Relaxed structures: F-43m InAs(110) on Fm-3m PbS(100)

2 cells of InAs(110) on 3 of PbS(100), with [1-10] along [011]; the film is strained by +3.6% and −2.4% in the plane and −0.9% along its normal. The learned potential PET-MAD placed the film on the substrate, for up to three pairs of terminations. DFT then relaxed up to 6 Å on each side of the interface, with the rest of the substrate held and the rest of the film rigid, and the same atoms of each slab alone.

The interface (22 As, 22 In, 24 Pb and 24 S atoms), relaxed in r2SCAN+rVV10:
92
Lattice="4.2033 0 0 0 12.6099 0 0 0 60.48" pbc="T T F"
S 0.006 0.008 7.72
Pb 2.106 2.104 7.673
S 0.006 4.211 7.72
Pb 2.106 6.307 7.673
S 0.006 8.414 7.72
Pb 2.106 10.511 7.673
S 2.107 2.099 10.451
Pb 0.003 4.201 10.494
S 2.107 6.302 10.451
Pb 0.003 8.404 10.494
S 2.107 10.505 10.451
Pb 0.003 12.607 10.494
S 0 0 13.604
Pb 2.102 2.102 13.604
S 0 4.203 13.604
Pb 2.102 6.305 13.604
S 0 8.407 13.604
Pb 2.102 10.508 13.604
Pb 0 0 16.576
S 2.102 2.102 16.576
Pb 0 4.203 16.576
S 2.102 6.305 16.576
Pb 0 8.407 16.576
S 2.102 10.508 16.576
S 0 0 19.548
Pb 2.102 2.102 19.548
S 0 4.203 19.548
Pb 2.102 6.305 19.548
S 0 8.407 19.548
Pb 2.102 10.508 19.548
Pb 0 0 22.52
S 2.102 2.102 22.52
Pb 0 4.203 22.52
S 2.102 6.305 22.52
Pb 0 8.407 22.52
S 2.102 10.508 22.52
S 4.202 4.247 25.385
Pb 2.099 6.317 25.383
S 4.202 8.402 25.404
Pb 2.099 2.129 25.487
Pb 2.099 10.452 25.535
S 4.202 12.587 25.635
S 2.1 2.199 28.253
Pb 4.202 0.089 28.431
Pb 4.202 4.066 28.443
S 2.1 10.728 28.626
Pb 4.202 8.205 28.801
S 2.1 6.321 29.269
As 4.201 3.425 31.251
In 2.102 10.791 31.297
As 0 9.301 31.407
In 2.099 4.964 31.501
As 2.1 0.101 33.183
In 4.202 1.718 33.247
As 2.099 6.474 33.616
In 4.201 7.998 33.647
As 4.201 3.184 35.493
In 2.098 11.265 35.459
In 2.099 4.771 35.596
As 4.2 9.689 35.623
As 2.098 0.12 37.672
In 4.2 1.711 37.672
As 2.098 6.425 37.672
In 4.2 8.016 37.672
As 4.199 3.273 39.805
In 2.099 4.863 39.805
As 4.199 9.578 39.805
In 2.099 11.168 39.805
As 2.098 0.12 41.937
In 4.2 1.711 41.937
As 2.098 6.425 41.937
In 4.2 8.016 41.937
As 4.199 3.273 44.07
In 2.099 4.863 44.07
As 4.199 9.578 44.07
In 2.099 11.168 44.07
As 2.098 0.12 46.202
In 4.2 1.711 46.203
As 2.098 6.425 46.202
In 4.2 8.016 46.203
In 2.102 4.844 48.297
In 2.102 11.149 48.297
As 0 3.244 48.355
As 0 9.549 48.355
As 2.102 0.131 50.43
As 2.102 6.436 50.43
In 0.002 1.719 50.549
In 0.002 8.024 50.549
In 2.099 4.423 52.077
In 2.099 10.728 52.077
As 4.201 3.095 52.824
As 4.201 9.4 52.824

The strained slab of F-43m InAs(110) alone (22 As and 22 In atoms), relaxed in r2SCAN+rVV10:
44
Lattice="4.2033 0 0 0 12.6099 0 0 0 35.84" pbc="T T F"
As 4.196 3.089 7.033
As 4.196 9.393 7.034
In 2.094 4.419 7.78
In 2.094 10.724 7.78
In 4.2 1.716 9.31
In 4.2 8.021 9.31
As 2.097 0.128 9.427
As 2.097 6.433 9.427
As 4.199 3.24 11.504
As 4.199 9.545 11.504
In 2.097 4.841 11.562
In 2.097 11.145 11.561
As 2.093 0.116 13.655
In 4.195 1.707 13.655
As 2.093 6.421 13.655
In 4.195 8.012 13.655
As 4.194 3.269 15.788
In 2.094 4.859 15.788
As 4.194 9.574 15.788
In 2.094 11.164 15.788
As 2.093 0.116 17.92
In 4.195 1.707 17.92
As 2.093 6.421 17.92
In 4.195 8.012 17.92
As 4.194 3.269 20.053
In 2.094 4.859 20.053
As 4.194 9.574 20.053
In 2.094 11.164 20.053
As 2.093 0.116 22.185
In 4.195 1.707 22.186
As 2.093 6.421 22.185
In 4.195 8.012 22.186
As 4.199 3.24 24.338
In 2.097 4.84 24.28
As 4.199 9.545 24.338
In 2.097 11.145 24.28
As 2.097 0.127 26.413
As 2.097 6.432 26.413
In 4.2 1.715 26.532
In 4.2 8.02 26.532
In 2.094 4.419 28.06
In 2.094 10.724 28.06
As 4.196 3.091 28.807
As 4.196 9.396 28.807
